Relaxed point defects in SbBiTe3 (R3m)

Each is one defect in a periodic cell, named by the atoms that it adds and removes. Nearby atoms may have rearranged, and its site needn't be the most stable one. Unless it was free, the lattice is the bulk crystal's, which may come from another functional.

One Te vacancy (Bi12Sb12Te35), relaxed in r2SCAN+rVV10:
59
Lattice="6.5068 -11.2701 0 -4.3379 20.0357 10.4169 -13.0136 -7.5134 0" pbc="T T T"
Sb -8.67 -14.988 0.006
Sb -10.808 -11.285 0.006
Sb -2.181 -11.288 0.005
Sb -4.359 -7.515 0.005
Sb -0.004 -7.515 0.004
Te -8.671 -12.519 1.617
Te -4.347 -12.529 1.598
Te -6.517 -8.77 1.598
Te -2.181 -8.772 1.65
Te 2.189 -8.788 1.626
Te -10.855 -8.722 1.6
Te -12.981 -5.04 1.6
Te -8.717 -5.033 1.614
Te -4.345 -5.001 1.63
Te -0.009 -4.98 1.626
Te -6.503 -1.262 1.63
Te -2.171 -1.253 1.561
Te -6.592 -6.274 4.647
Te -2.164 -6.236 4.626
Te -8.73 -2.572 4.647
Te -4.338 -2.505 4.632
Te 4.297 -2.447 4.636
Te -10.863 1.242 4.609
Te -6.483 1.244 4.626
Te 0.029 4.945 4.636
Te -4.349 5.003 4.612
Te 0.02 -2.414 4.655
Te -2.081 1.224 4.655
Bi -6.525 -3.767 6.347
Bi -8.675 -0.031 6.318
Bi 0.3 0.173 6.273
Bi -2.172 3.742 6.331
Bi -10.871 3.773 6.318
Bi -4.352 7.518 6.331
Bi -0.015 7.505 6.347
Bi -4.302 -0.008 6.373
Bi 2.129 3.638 6.443
Bi -6.511 3.754 6.36
Bi -8.664 7.548 6.373
Bi -2.291 11.295 6.443
Te 2.152 6.203 8.338
Te -0.059 10.032 8.338
Te -8.693 2.494 8.393
Te -4.333 2.509 8.432
Te -2.192 6.248 8.431
Te -10.835 6.262 8.406
Te -6.5 6.263 8.432
Te -13.009 10.026 8.406
Te -8.638 10.04 8.437
Te -4.37 10.02 8.449
Te -6.521 13.746 8.449
Te -2.159 13.78 8.473
Sb -10.84 1.255 10.327
Sb -8.664 4.996 10.349
Sb -10.755 8.817 10.257
Sb -13.019 12.539 10.349
Sb -4.34 5.008 10.376
Sb -2.189 8.759 10.371
Sb -6.523 16.265 10.371
